Relaxed structures from a DFT study of interstitial H near the interface of Si2N2O on Si(001)

They can include metastable forms and reference structures, such as a clean host or a free molecule. Learned potentials proposed many of the starting structures, and made any amorphous part.

A periodic cell (H9N50O25Si161, charge -1), relaxed in r2SCAN:
245
Lattice="11.5491 0 0 0 11.5491 0 -0.0578 0.2343 28.0609" pbc="T T T"
O 7.351 7.474 0.098
N 11.313 0.247 0.17
N 3.502 3.338 0.369
Si 9.47 3.889 0.699
Si 6.532 11.491 0.665
Si 1.371 7.754 0.822
Si 1.37 0.337 0.887
Si 5.099 3.704 0.928
Si 5.888 7.628 0.853
Si 9.69 0.099 0.981
Si 10.479 7.799 0.965
Si 2.072 4.009 1.165
Si 1.885 9.791 2.007
Si 5.803 1.808 2.108
Si 9.614 5.862 2.055
Si 5.958 9.644 2.088
Si 5.581 5.715 2.188
Si 9.753 9.663 2.234
Si 9.501 2.056 2.252
Si 1.917 5.995 2.339
Si 1.669 2.075 2.423
Si 7.644 5.812 3.438
Si 3.885 9.755 3.358
Si 3.8 1.908 3.49
Si 7.609 1.979 3.598
Si 11.468 5.779 3.576
Si 7.783 9.614 3.559
Si 0.089 9.744 3.598
Si 11.345 2.041 3.736
Si 3.812 5.933 3.68
Si 3.824 3.883 4.86
Si 7.663 3.936 4.891
Si 7.676 7.701 4.905
Si 11.525 7.764 4.904
Si 3.859 7.898 4.905
Si 3.823 11.583 4.88
Si 7.689 11.571 4.911
Si 11.502 0.07 5
Si 11.469 3.952 5.034
Si 5.734 3.938 6.243
Si 1.916 0.068 6.287
Si 5.748 0.052 6.255
Si 1.919 3.894 6.262
Si 9.536 3.935 6.329
Si 9.598 7.749 6.29
Si 1.916 7.785 6.262
Si 5.761 7.802 6.292
Si 9.572 11.59 6.33
Si 1.915 1.995 7.644
Si 5.753 2.007 7.602
Si 1.932 5.827 7.604
Si 5.727 5.841 7.632
Si 9.575 1.994 7.659
Si 9.579 5.839 7.684
Si 1.89 9.696 7.65
Si 5.755 9.719 7.665
Si 9.569 9.672 7.682
Si 3.84 2.021 8.989
Si 7.65 2.005 9.009
Si 11.523 1.998 8.991
Si 0.004 5.8 8.977
Si 3.814 5.817 9.01
Si 7.642 5.833 9.024
Si 3.82 9.712 9.018
Si 11.523 9.688 9.018
Si 7.651 9.718 9.054
Si -0.002 7.72 10.319
Si 3.817 7.752 10.332
Si 3.83 0.125 10.365
Si 7.653 0.118 10.407
Si 11.525 0.092 10.361
Si -0.011 3.898 10.394
Si 3.811 3.903 10.413
Si 7.655 3.901 10.409
Si 7.637 7.761 10.359
Si 9.608 7.726 11.636
Si 9.608 0.105 11.727
Si 1.906 0.163 11.723
Si 5.713 7.723 11.71
Si 1.91 7.757 11.694
Si 5.721 0.125 11.775
Si 1.888 3.897 11.813
Si 5.728 3.88 11.791
Si 9.606 3.892 11.761
Si 9.62 9.653 12.947
Si 1.899 9.741 12.954
Si 5.689 9.673 12.991
Si 5.741 5.813 13.119
Si 1.915 5.87 13.115
Si 9.57 5.858 13.059
Si 9.652 1.981 13.178
Si 1.883 1.997 13.262
Si 5.715 2.01 13.257
Si 7.665 9.539 14.209
Si 3.764 9.697 14.342
Si -0.006 9.824 14.282
Si 11.487 5.99 14.392
Si 7.73 1.939 14.53
Si 3.844 5.799 14.512
Si 7.674 5.776 14.473
Si 3.782 1.987 14.712
Si 11.51 2.042 14.695
Si 7.655 11.366 15.594
Si 7.6 7.746 15.741
Si 3.768 7.801 15.723
Si -0.026 7.995 15.671
Si 7.818 3.889 15.908
Si -0.006 4.193 15.858
Si 3.789 11.442 15.913
Si 11.433 11.494 15.941
Si 3.795 4.005 16.092
Si 9.558 8.217 16.923
Si 5.841 10.692 16.896
Si 1.846 7.863 17.092
Si 5.644 8.174 17.063
Si 5.888 3.671 17.222
Si 9.361 11.121 17.169
Si 9.733 4.425 17.335
Si 1.787 4.647 17.345
Si 1.818 11.108 17.264
O 9.281 1.011 17.997
N 1.669 6.306 18.044
N 1.902 9.445 17.975
N 9.1 9.593 18.052
N 6.076 2.196 18.251
H 10.082 3.344 18.28
O 5.307 7.26 18.424
O 1.479 3.504 18.498
Si 9.772 6.588 18.495
N 1.915 0.661 18.606
N 6.306 4.695 18.613
Si 6.147 0.5 18.723
N 8.256 7.165 19.099
Si 1.714 2.206 19.436
Si 5.486 5.968 19.418
Si 8.848 1.464 19.485
Si 6.64 3.264 19.497
Si 8.303 8.859 19.49
N 4.851 11.212 19.595
Si 3.307 0.338 19.712
Si 1.105 6.556 19.713
N 11.012 7.05 19.682
Si 1.646 9.452 19.683
N 7.489 0.489 19.867
H 7.892 6.685 19.918
O 6.818 9.399 19.928
N 3.367 2.045 19.954
N 8.24 3.024 19.953
N 4.091 5.116 19.972
O 0.065 9.659 20
N 2.098 7.915 20.345
O 10.125 1.173 20.435
N 2.511 10.62 20.597
Si 4.111 3.4 20.66
Si 5.51 10.015 20.749
O 5.706 3.114 20.832
N 1.329 5.31 20.808
O 6.258 6.464 20.816
Si 10.848 8.426 20.75
N 0.808 2.487 20.951
N 9.225 8.808 20.952
Si 2.998 5.457 21.235
N 4.738 8.588 21.413
Si 7.475 0.355 21.588
Si 10.841 2.067 21.598
Si 8.429 3.28 21.675
O 10.038 3.494 21.77
Si 1.329 3.898 21.831
Si 3.09 8.134 21.809
N 3.055 3.866 21.873
N 6.012 11.147 21.983
H 7.687 4.458 22.097
Si 5.904 7.435 22.107
O -0.013 8.288 22.215
Si 2.418 10.77 22.276
N 8.688 10.995 22.326
N 8.024 1.788 22.479
N 3.111 6.579 22.478
Si 8.669 9.313 22.493
O 3.6 0.215 22.653
N 7.17 8.458 22.75
O 1.051 11.399 22.816
N 2.635 9.264 22.999
Si 5.105 0.34 23.207
N 10.737 1.403 23.208
Si 9.116 0.724 23.407
N 5.156 2.051 23.384
H 6.04 2.538 23.445
N 0.739 4.168 23.459
N 5.4 6.356 23.451
H 6.815 8.732 23.667
Si 11.113 8.2 23.795
Si 0.796 1.048 23.887
O 7.976 6.016 23.888
N 9.71 9.203 23.924
N 2.198 2.074 23.98
Si 3.773 5.968 23.983
N 10.532 6.626 23.98
H 1.289 6.34 24.124
Si 3.863 2.617 24.311
N 3.446 4.309 24.437
Si -0.025 5.338 24.446
Si 6.544 5.948 24.604
Si 1.843 3.618 24.667
Si 2.247 9.463 24.669
Si 9.265 5.945 24.836
H 2.09 10.885 24.838
N 5.358 11.369 24.806
N 0.849 8.467 24.936
N 8.475 11.594 24.9
N 10.002 4.425 25.027
H 5.174 10.421 25.113
O 6.505 4.448 25.217
Si 9.151 10.066 25.295
O 0.533 0.648 25.44
N 3.256 6.835 25.369
Si 1.516 6.991 25.696
O 6.43 7.092 25.768
O 3.482 9.339 25.778
N 4.117 2.095 25.982
Si 5.395 0.978 26.071
N 0.618 5.614 26.079
O 8.019 9.2 26.096
N 6.838 1.96 26.152
O 8.913 6.699 26.248
N 9.783 1.764 26.298
O 10.323 10.52 26.335
Si 8.247 1.012 26.364
N 1.6 3.252 26.352
Si 9.799 3.476 26.408
Si 10.945 0.491 26.544
Si 6.869 3.629 26.59
Si 7.689 7.699 26.594
Si 3.54 7.953 26.648
Si 2.922 2.454 27.147
N 8.376 3.902 27.322
Si 0.771 4.431 27.313
N 1.992 7.683 27.332
O 5.434 11.653 27.456
O 5.799 4.241 27.6
H 9.984 8.201 27.631
N 10.783 3.91 27.746
O 4.713 8.015 27.734
O 2.396 1.028 27.792
N 8.13 0.308 28.004

A periodic cell (H9N50O25Si161, charge -1), relaxed in r2SCAN:
245
Lattice="11.5491 0 0 0 11.5491 0 -0.0578 0.2343 28.0609" pbc="T T T"
O 7.386 7.438 0.12
N 11.339 0.258 0.16
N 3.519 3.334 0.346
Si 9.517 3.932 0.695
Si 6.562 11.496 0.668
Si 5.908 7.604 0.847
Si 1.391 0.348 0.88
Si 5.115 3.7 0.916
Si 1.39 7.762 0.903
Si 9.718 0.116 0.972
Si 10.502 7.816 0.99
Si 2.09 4.032 1.113
Si 1.913 9.815 2.022
Si 5.831 1.814 2.103
Si 9.64 5.878 2.073
Si 5.977 9.636 2.07
Si 9.544 2.08 2.235
Si 5.598 5.704 2.192
Si 9.774 9.686 2.238
Si 1.688 2.1 2.398
Si 1.937 5.977 2.363
Si 7.661 5.814 3.442
Si 3.915 9.76 3.36
Si 3.821 1.923 3.476
Si 7.644 1.997 3.581
Si 11.487 5.777 3.593
Si 7.797 9.617 3.551
Si 0.108 9.753 3.604
Si 11.376 2.05 3.729
Si 3.838 5.928 3.69
Si 3.842 0.047 4.871
Si 3.845 3.881 4.867
Si 7.686 3.939 4.893
Si 7.696 7.707 4.903
Si -0.003 7.77 4.908
Si 3.878 7.902 4.905
Si 7.71 11.582 4.894
Si 11.525 0.081 5
Si 11.488 3.949 5.044
Si 5.77 0.063 6.244
Si 5.756 3.938 6.245
Si 1.939 0.074 6.284
Si 1.939 3.896 6.267
Si 9.554 3.936 6.334
Si 1.936 7.789 6.264
Si 5.781 7.805 6.291
Si 9.616 7.751 6.29
Si 9.589 11.595 6.322
Si 1.933 1.996 7.645
Si 5.772 2.009 7.603
Si 1.949 5.83 7.605
Si 5.746 5.843 7.63
Si 1.909 9.702 7.647
Si 9.589 1.992 7.66
Si 9.597 5.841 7.685
Si 5.773 9.727 7.655
Si 9.586 9.678 7.678
Si -0.01 1.998 8.99
Si 3.857 2.021 8.988
Si 7.666 2.004 9.012
Si 0.021 5.801 8.976
Si 3.833 5.818 9.007
Si 7.659 5.832 9.024
Si -0.009 9.692 9.014
Si 3.839 9.717 9.013
Si 7.667 9.722 9.049
Si 0.013 7.723 10.315
Si 3.834 7.755 10.325
Si -0.009 0.093 10.36
Si 3.843 0.126 10.363
Si 7.665 0.117 10.409
Si 0.004 3.897 10.392
Si 3.826 3.904 10.41
Si 7.67 3.899 10.412
Si 7.65 7.764 10.354
Si 9.621 7.728 11.629
Si 9.623 0.104 11.725
Si 1.919 0.163 11.723
Si 5.726 7.724 11.706
Si 1.926 7.757 11.688
Si 5.73 0.124 11.775
Si 1.903 3.895 11.81
Si 5.738 3.878 11.789
Si 9.623 3.89 11.762
Si 1.911 9.738 12.949
Si 9.628 9.652 12.943
Si 5.696 9.671 12.991
Si 5.75 5.813 13.112
Si 1.931 5.868 13.109
Si 9.584 5.86 13.053
Si 9.666 1.977 13.18
Si 1.896 1.997 13.265
Si 5.718 2.008 13.257
Si 7.673 9.545 14.205
Si 3.77 9.69 14.343
Si 0.004 9.811 14.274
Si 11.504 5.989 14.383
Si 7.735 1.937 14.519
Si 3.855 5.797 14.51
Si 7.683 5.781 14.459
Si -0.023 2.033 14.7
Si 3.788 1.983 14.724
Si 7.657 11.373 15.591
Si 7.603 7.749 15.728
Si 3.771 7.794 15.725
Si -0.01 7.987 15.671
Si -0.003 4.194 15.849
Si 7.818 3.89 15.886
Si 3.798 11.428 15.92
Si 11.456 11.47 15.938
Si 3.807 4.011 16.102
Si 9.567 8.208 16.905
Si 5.85 10.699 16.909
Si 1.852 7.847 17.108
Si 5.649 8.177 17.058
Si 9.379 11.125 17.146
Si 5.91 3.684 17.23
Si 9.72 4.426 17.311
Si 1.784 4.641 17.344
Si 1.834 11.058 17.28
O 9.324 1.017 17.976
N 1.94 9.398 18.021
N 9.113 9.593 18.008
N 1.634 6.299 18.056
N 6.114 2.21 18.247
H 10.083 3.343 18.247
O 5.297 7.24 18.389
O 1.469 3.475 18.472
Si 9.699 6.577 18.486
N 1.909 0.629 18.599
N 6.361 4.711 18.608
Si 6.158 0.511 18.739
N 8.185 7.183 19.053
Si 1.729 2.178 19.405
Si 5.504 5.974 19.412
Si 8.259 8.885 19.428
Si 8.884 1.479 19.46
Si 6.688 3.279 19.489
N 4.86 11.244 19.605
Si 3.303 0.307 19.712
Si 1.008 6.521 19.704
N 10.914 7.008 19.709
Si 1.627 9.431 19.729
O 6.811 9.493 19.788
N 7.53 0.519 19.853
N 3.379 2.021 19.91
N 8.292 3.045 19.947
N 4.109 5.059 19.874
H 7.82 6.739 19.895
O 0.017 9.674 19.903
O 10.157 1.179 20.417
N 1.865 7.869 20.458
Si 4.146 3.364 20.597
N 2.484 10.62 20.613
Si 10.767 8.482 20.68
Si 5.521 10.007 20.741
O 5.74 3.102 20.816
N 1.37 5.278 20.772
O 6.195 6.472 20.833
N 0.844 2.464 20.934
N 9.148 8.836 20.898
Si 3.071 5.423 21.159
N 4.771 8.702 21.404
Si 7.538 0.364 21.57
Si 10.878 2.059 21.578
Si 8.484 3.291 21.665
O 10.098 3.502 21.773
N 3.109 3.834 21.825
Si 1.395 3.873 21.776
N 6.079 11.184 21.951
H 7.743 4.469 22.096
Si 5.794 7.557 22.069
Si 2.138 7.729 22.193
O 11.352 8.556 22.205
Si 2.475 10.646 22.294
N 8.75 10.996 22.332
N 3.244 6.477 22.427
N 8.089 1.8 22.471
Si 8.64 9.306 22.482
N 7.182 8.444 22.767
O 1.141 11.384 22.841
O 3.661 11.551 22.83
H 1.084 6.983 22.883
N 2.485 9.148 23.067
Si 5.191 0.263 23.226
N 10.794 1.405 23.194
H 6.036 2.513 23.274
Si 9.165 0.728 23.399
N 5.184 1.98 23.377
N 0.845 4.258 23.421
N 5.413 6.424 23.491
H 6.872 8.661 23.713
Si 11.058 8.165 23.779
Si 0.852 1.05 23.861
N 2.229 2.105 23.939
O 7.984 6.066 23.858
N 10.566 6.543 23.891
Si 3.828 5.946 23.963
N 9.643 9.128 23.978
Si 3.905 2.58 24.281
N 3.537 4.287 24.433
Si 11.353 5.137 24.38
Si 1.926 3.66 24.638
Si 6.562 5.997 24.598
Si 2.161 9.415 24.727
Si 9.25 5.991 24.802
N 5.492 11.337 24.838
N 8.526 11.61 24.907
N 9.907 4.394 24.989
N 0.779 8.345 24.979
H 1.886 10.793 24.995
O 6.567 4.495 25.225
H 5.311 10.392 25.151
N 3.166 6.811 25.338
Si 9.167 10.069 25.314
O 0.567 0.731 25.437
O 6.488 7.126 25.785
O 3.437 9.312 25.805
N 0.664 5.568 25.855
Si 1.48 7.028 25.865
N 4.138 2.054 25.957
Si 5.444 0.973 26.066
N 6.87 1.983 26.161
O 8.979 6.749 26.221
O 8.057 9.25 26.2
N 9.806 1.782 26.321
N 1.653 3.26 26.314
O 10.389 10.531 26.304
Si 8.271 1.022 26.362
Si 9.783 3.479 26.417
Si 10.981 0.509 26.529
Si 6.889 3.655 26.589
Si 7.737 7.726 26.618
Si 3.56 7.91 26.629
Si 2.956 2.439 27.122
Si 0.817 4.45 27.223
N 8.391 3.929 27.343
N 2.014 7.629 27.402
O 5.458 11.673 27.47
O 5.805 4.26 27.588
H 10.047 8.198 27.641
N 10.81 4.013 27.679
O 4.738 7.952 27.706
O 2.412 1.027 27.777
N 8.158 0.317 28.003

A periodic cell (H9N50O25Si161, charge -1), relaxed in r2SCAN:
245
Lattice="11.5491 0 0 0 11.5491 0 -0.0578 0.2343 28.0609" pbc="T T T"
O 7.344 7.463 0.081
N 11.324 0.207 0.183
N 3.511 3.269 0.374
Si 9.464 3.919 0.736
Si 6.54 11.474 0.698
Si 1.379 0.263 0.937
Si 5.112 3.667 0.943
Si 5.885 7.616 0.87
Si 1.338 7.714 0.902
Si 9.689 0.084 1.009
Si 10.469 7.791 0.994
Si 2.11 3.964 1.207
Si 1.887 9.747 2.048
Si 5.822 1.788 2.119
Si 9.616 5.865 2.081
Si 5.949 9.63 2.095
Si 9.531 2.062 2.244
Si 5.593 5.689 2.177
Si 9.741 9.655 2.26
Si 1.675 2.026 2.442
Si 1.913 5.955 2.371
Si 7.638 5.817 3.436
Si 3.895 9.738 3.372
Si 3.818 1.913 3.498
Si 7.633 1.986 3.591
Si 11.462 5.774 3.599
Si 7.773 9.613 3.569
Si 0.08 9.721 3.624
Si 11.351 2.024 3.745
Si 3.829 5.922 3.685
Si 3.826 3.879 4.878
Si 7.666 3.942 4.892
Si 7.673 7.701 4.921
Si 11.524 7.752 4.939
Si 3.867 7.89 4.92
Si 3.828 11.578 4.887
Si 7.695 11.577 4.912
Si 11.506 0.059 5.017
Si 11.471 3.94 5.044
Si 1.923 0.071 6.296
Si 5.755 0.061 6.258
Si 1.919 3.902 6.274
Si 5.741 3.942 6.25
Si 9.536 3.94 6.333
Si 1.924 7.786 6.276
Si 5.764 7.804 6.307
Si 9.593 7.753 6.305
Si 9.571 11.592 6.337
Si 1.913 2.001 7.647
Si 5.753 2.013 7.602
Si 1.928 5.835 7.613
Si 5.733 5.847 7.635
Si 9.578 1.999 7.658
Si 9.581 5.845 7.686
Si 1.899 9.702 7.651
Si 5.755 9.726 7.661
Si 9.568 9.676 7.68
Si 3.842 2.036 8.986
Si 7.652 2.018 9.005
Si 11.523 2.013 8.994
Si 0.001 5.818 8.985
Si 3.816 5.827 9.012
Si 7.645 5.841 9.024
Si 3.826 9.726 9.019
Si 11.525 9.702 9.014
Si 7.653 9.727 9.05
Si -0.002 7.74 10.327
Si 3.821 7.767 10.33
Si 3.831 0.14 10.359
Si 7.656 0.131 10.396
Si 11.526 0.106 10.36
Si -0.012 3.916 10.397
Si 3.81 3.915 10.414
Si 7.657 3.915 10.41
Si 7.64 7.773 10.36
Si 9.608 7.747 11.64
Si 9.605 0.128 11.716
Si 1.908 0.19 11.71
Si 5.714 7.738 11.705
Si 1.913 7.779 11.691
Si 5.727 0.154 11.752
Si 1.889 3.918 11.805
Si 5.728 3.899 11.781
Si 9.605 3.912 11.756
Si 9.614 9.681 12.941
Si 1.903 9.771 12.941
Si 5.696 9.705 12.964
Si 5.739 5.828 13.112
Si 1.919 5.889 13.106
Si 9.572 5.876 13.059
Si 5.717 2.031 13.24
Si 9.649 2.004 13.168
Si 1.881 2.019 13.251
Si 7.656 9.569 14.201
Si 3.78 9.742 14.318
Si -0.005 9.864 14.265
Si 11.496 6.012 14.389
Si 7.725 1.967 14.525
Si 3.841 5.823 14.512
Si 7.67 5.798 14.469
Si 3.787 2.013 14.695
Si 11.508 2.068 14.685
Si -0.032 8.033 15.641
Si 7.655 11.398 15.586
Si 3.79 7.849 15.685
Si 7.577 7.773 15.726
Si -0.001 4.204 15.848
Si 7.811 3.914 15.904
Si 3.803 11.483 15.899
Si 11.437 11.531 15.932
Si 3.792 4.016 16.081
Si 9.543 8.257 16.876
Si 5.845 10.711 16.883
Si 1.867 7.938 17.014
Si 5.633 8.2 17.063
Si 9.367 11.146 17.148
Si 5.877 3.685 17.209
Si 1.831 11.166 17.238
Si 9.733 4.451 17.308
Si 1.795 4.653 17.319
O 9.296 1.033 18
N 1.726 6.362 17.951
N 1.899 9.506 17.968
N 9.095 9.62 18.049
N 6.097 2.213 18.269
H 10.072 3.401 18.294
Si 9.762 6.623 18.426
O 5.263 7.281 18.435
O 1.479 3.529 18.529
N 1.95 0.702 18.615
N 6.252 4.712 18.629
Si 6.171 0.511 18.706
N 8.256 7.181 19.083
Si 5.422 5.986 19.417
Si 8.864 1.486 19.476
Si 1.757 2.24 19.452
Si 6.661 3.295 19.488
Si 1.153 6.69 19.545
Si 8.296 8.875 19.46
N 11.044 7.144 19.574
N 4.867 11.231 19.597
Si 3.336 0.375 19.704
Si 1.662 9.538 19.669
N 7.513 0.501 19.873
H 7.884 6.683 19.884
N 3.409 2.083 19.976
N 8.259 3.047 19.962
N 4.016 5.14 20.015
O 6.813 9.4 19.956
O 0.094 9.742 20.071
N 2.119 7.992 20.297
O 10.16 1.23 20.428
Si 4.171 3.45 20.631
N 1.28 5.384 20.607
N 2.533 10.686 20.626
Si 10.855 8.455 20.69
Si 5.497 10.028 20.743
O 6.224 6.468 20.813
O 5.752 3.164 20.851
N 9.235 8.822 20.926
N 0.927 2.361 21.09
H 0.502 5.388 21.256
Si 2.84 5.385 21.261
N 4.713 8.6 21.439
Si 7.478 0.356 21.581
Si 10.867 2.091 21.605
Si 8.447 3.284 21.675
O 10.066 3.514 21.793
Si 3.056 8.113 21.78
N 3.162 3.851 21.924
N 5.999 11.17 21.983
H 7.725 4.463 22.126
Si 5.9 7.46 22.08
O -0.035 8.154 22.159
Si 2.405 10.763 22.297
N 8.69 10.99 22.338
Si 1.745 3.123 22.407
N 8.03 1.791 22.484
N 2.987 6.547 22.494
Si 8.679 9.302 22.463
N 7.171 8.465 22.731
O 3.574 11.71 22.809
O 1.042 11.382 22.881
N 2.562 9.229 22.982
Si 5.115 0.334 23.235
N 10.726 1.423 23.232
Si 9.1 0.723 23.414
N 5.111 2.052 23.414
H 5.972 2.58 23.369
N 5.373 6.391 23.439
N 0.879 4.222 23.458
Si 11.086 8.043 23.719
H 6.827 8.736 23.654
N 2.127 2.166 23.839
O 7.941 6.044 23.85
Si 0.731 1.02 23.931
N 10.534 6.456 23.922
N 9.734 9.113 23.894
Si 3.775 6.001 23.956
Si 11.286 5.022 24.332
Si 3.844 2.637 24.368
N 3.494 4.344 24.52
Si 6.516 5.966 24.596
Si 2.162 9.315 24.643
Si 9.201 5.918 24.813
N 0.857 8.147 24.832
N 5.431 11.344 24.813
Si 1.86 3.96 24.933
N 8.513 11.563 24.906
N 9.863 4.322 24.991
H 1.678 10.623 24.956
H 5.272 10.389 25.103
O 6.523 4.468 25.213
Si 9.214 10.032 25.267
N 3.225 6.815 25.368
O 0.603 0.728 25.501
N 0.848 5.354 25.748
O 6.446 7.122 25.743
Si 1.538 6.932 25.842
O 3.408 9.308 25.755
N 4.066 2.002 25.964
Si 5.417 0.949 26.074
N 6.848 1.949 26.127
O 8.095 9.179 26.093
O 8.923 6.669 26.222
O 10.442 10.489 26.239
N 9.796 1.73 26.32
Si 8.248 0.975 26.38
N 1.634 3.133 26.412
Si 9.745 3.424 26.443
Si 10.979 0.471 26.575
Si 6.858 3.616 26.591
Si 7.707 7.697 26.598
Si 3.536 7.946 26.656
Si 2.945 2.343 27.218
N 8.355 3.885 27.339
Si 0.807 4.332 27.349
N 1.974 7.596 27.371
O 5.448 11.654 27.465
O 5.745 4.197 27.561
H 9.996 8.19 27.645
N 10.759 4.023 27.672
O 4.713 8.016 27.714
O 2.42 0.917 27.826
N 8.14 0.278 27.995

A periodic cell (H9N50O25Si161, charge -1), relaxed in r2SCAN:
245
Lattice="11.5491 0 0 0 11.5491 0 -0.0578 0.2343 28.0609" pbc="T T T"
O 7.312 7.461 0.063
N 11.304 0.229 0.163
N 3.475 3.32 0.335
Si 9.457 3.91 0.731
Si 6.522 11.481 0.688
Si 1.36 0.318 0.902
Si 5.075 3.686 0.922
Si 5.872 7.625 0.878
Si 1.324 7.768 0.926
Si 9.676 0.094 0.993
Si 10.451 7.798 0.986
Si 2.063 4.009 1.154
Si 1.875 9.802 2.043
Si 5.795 1.803 2.1
Si 9.605 5.865 2.074
Si 5.94 9.642 2.097
Si 9.507 2.062 2.245
Si 5.574 5.694 2.177
Si 9.729 9.666 2.247
Si 1.657 2.073 2.413
Si 1.901 5.977 2.361
Si 7.626 5.815 3.432
Si 3.882 9.751 3.369
Si 3.793 1.922 3.482
Si 7.605 1.988 3.582
Si 11.453 5.778 3.592
Si 7.765 9.618 3.567
Si 0.067 9.739 3.615
Si 11.341 2.033 3.733
Si 3.812 5.926 3.682
Si 3.817 0.041 4.879
Si 3.816 3.881 4.871
Si 7.655 3.94 4.888
Si 7.665 7.701 4.913
Si 11.518 7.761 4.925
Si 3.857 7.894 4.913
Si 7.681 11.581 4.908
Si 11.495 0.071 5.011
Si 11.462 3.943 5.039
Si 5.731 3.937 6.247
Si 1.914 0.07 6.29
Si 5.743 0.06 6.254
Si 1.911 3.897 6.269
Si 9.528 3.934 6.329
Si 1.914 7.784 6.269
Si 5.756 7.8 6.3
Si 9.587 7.751 6.296
Si 9.562 11.595 6.331
Si 1.91 1.996 7.645
Si 5.75 2.007 7.602
Si 1.925 5.83 7.607
Si 5.728 5.842 7.63
Si 1.894 9.698 7.645
Si 9.573 1.995 7.659
Si 9.576 5.841 7.679
Si 5.75 9.72 7.656
Si 9.565 9.674 7.671
Si 3.84 2.022 8.987
Si 7.649 2.005 9.008
Si 11.522 2.002 8.993
Si -0.002 5.807 8.978
Si 3.812 5.816 9.008
Si 7.641 5.83 9.02
Si 3.822 9.714 9.015
Si 7.651 9.716 9.044
Si 11.522 9.693 9.008
Si -0.001 7.73 10.32
Si 3.822 7.754 10.328
Si -0.018 0.093 10.359
Si 3.832 0.123 10.359
Si 7.656 0.113 10.399
Si -0.009 3.904 10.394
Si 3.812 3.903 10.412
Si 7.658 3.902 10.409
Si 7.642 7.761 10.355
Si 9.611 7.728 11.634
Si 9.611 0.105 11.715
Si 1.912 0.169 11.714
Si 5.717 7.721 11.701
Si 1.913 7.761 11.688
Si 5.727 0.128 11.757
Si 1.892 3.9 11.803
Si 5.731 3.879 11.78
Si 9.609 3.892 11.752
Si 1.908 9.747 12.945
Si 9.625 9.657 12.941
Si 5.695 9.677 12.975
Si 5.748 5.811 13.107
Si 1.927 5.87 13.104
Si 9.58 5.855 13.053
Si 5.721 2.008 13.24
Si 9.658 1.982 13.164
Si 1.89 2 13.252
Si 7.667 9.546 14.2
Si 3.776 9.701 14.336
Si 0.004 9.823 14.274
Si 11.504 5.979 14.386
Si 7.735 1.941 14.519
Si 3.854 5.804 14.508
Si 7.681 5.775 14.465
Si 3.794 1.991 14.703
Si 11.517 2.036 14.687
Si 7.666 11.376 15.584
Si 7.603 7.75 15.722
Si 3.791 7.807 15.717
Si -0.015 7.988 15.653
Si 0.015 4.171 15.845
Si 7.832 3.886 15.894
Si 3.804 11.455 15.903
Si 11.443 11.494 15.934
Si 3.814 4.006 16.076
Si 9.566 8.223 16.889
Si 5.853 10.692 16.874
Si 5.663 8.193 17.049
Si 1.862 7.869 17.06
Si 9.374 11.116 17.15
Si 5.903 3.668 17.2
Si 1.833 11.116 17.239
Si 9.749 4.416 17.306
Si 1.816 4.638 17.305
O 9.295 1.003 18.001
N 1.704 6.302 18.032
N 1.903 9.452 17.981
N 9.112 9.589 18.058
N 6.082 2.195 18.266
H 10.08 3.367 18.298
Si 9.775 6.579 18.435
O 5.342 7.286 18.442
O 1.534 3.531 18.524
N 1.942 0.663 18.617
N 6.321 4.691 18.62
Si 6.164 0.494 18.698
N 8.277 7.146 19.101
Si 1.743 2.211 19.421
Si 5.556 5.995 19.407
Si 8.855 1.453 19.476
Si 6.653 3.262 19.491
Si 8.316 8.845 19.466
N 11.028 7.05 19.639
N 4.865 11.207 19.596
Si 3.327 0.339 19.704
Si 1.113 6.557 19.652
Si 1.649 9.464 19.668
N 7.498 0.477 19.871
H 7.978 6.671 19.946
N 3.382 2.044 19.999
N 8.249 3.011 19.963
N 4.162 5.165 20.027
O 6.833 9.378 19.951
O 0.086 9.658 20.07
N 2.116 7.914 20.338
O 10.127 1.166 20.446
N 2.539 10.611 20.61
Si 4.146 3.395 20.688
Si 10.848 8.387 20.726
Si 5.529 10.022 20.729
N 1.338 5.34 20.806
O 6.315 6.479 20.834
N 0.809 2.495 20.945
O 5.735 3.122 20.851
N 9.232 8.778 20.952
Si 3 5.452 21.187
N 4.747 8.576 21.424
Si 7.486 0.343 21.583
Si 10.84 2.07 21.588
Si 8.428 3.266 21.674
Si 3.098 8.229 21.749
O 10.041 3.5 21.786
Si 1.336 3.897 21.797
N 3.062 3.898 21.876
N 6.017 11.135 21.986
H 7.692 4.442 22.108
Si 5.938 7.453 22.094
O -0.013 8.142 22.193
Si 2.402 10.8 22.278
N 8.704 10.984 22.331
N 8.024 1.776 22.487
Si 8.684 9.303 22.478
N 2.929 6.61 22.563
O 3.594 0.19 22.731
H 1.911 6.626 22.708
N 7.166 8.478 22.762
O 1.051 11.431 22.836
N 2.584 9.272 22.979
Si 5.123 0.328 23.216
N 10.733 1.431 23.213
Si 9.116 0.722 23.412
N 5.135 2.043 23.365
N 0.813 4.315 23.437
N 5.318 6.367 23.416
H 6.014 2.537 23.452
H 6.784 8.815 23.647
O 7.902 6.03 23.818
Si 11.069 8.062 23.751
Si 0.779 1.087 23.894
N 2.158 2.142 23.94
N 10.492 6.492 23.939
N 9.732 9.136 23.906
Si 3.772 5.945 24.073
Si 3.838 2.582 24.307
Si 11.284 5.102 24.441
N 3.472 4.301 24.454
Si 6.487 5.955 24.577
Si 2.173 9.35 24.64
Si 1.855 3.681 24.694
Si 9.158 5.916 24.796
N 0.883 8.172 24.813
N 5.394 11.355 24.806
H 1.715 10.669 24.948
N 8.495 11.565 24.895
N 9.842 4.337 24.999
H 5.247 10.401 25.104
O 6.5 4.467 25.208
Si 9.186 10.04 25.278
O 0.546 0.705 25.449
N 3.192 6.775 25.439
O 6.391 7.131 25.705
O 3.438 9.289 25.716
N 0.651 5.519 25.88
Si 1.487 6.972 25.906
N 4.087 2.047 25.958
Si 5.394 0.962 26.078
N 6.832 1.952 26.121
O 8.048 9.18 26.072
O 8.851 6.661 26.203
N 9.769 1.735 26.3
N 1.593 3.223 26.338
O 10.399 10.486 26.268
Si 8.23 0.98 26.37
Si 9.727 3.427 26.444
Si 10.955 0.478 26.55
Si 6.839 3.617 26.593
Si 7.652 7.699 26.575
Si 3.522 7.961 26.674
Si 2.909 2.413 27.153
N 8.334 3.881 27.345
Si 0.766 4.4 27.285
N 1.96 7.692 27.393
O 5.433 11.644 27.455
O 5.733 4.222 27.555
H 9.984 8.17 27.631
N 10.747 3.981 27.686
O 4.702 8.037 27.725
O 2.373 0.989 27.773
N 8.121 0.285 27.988
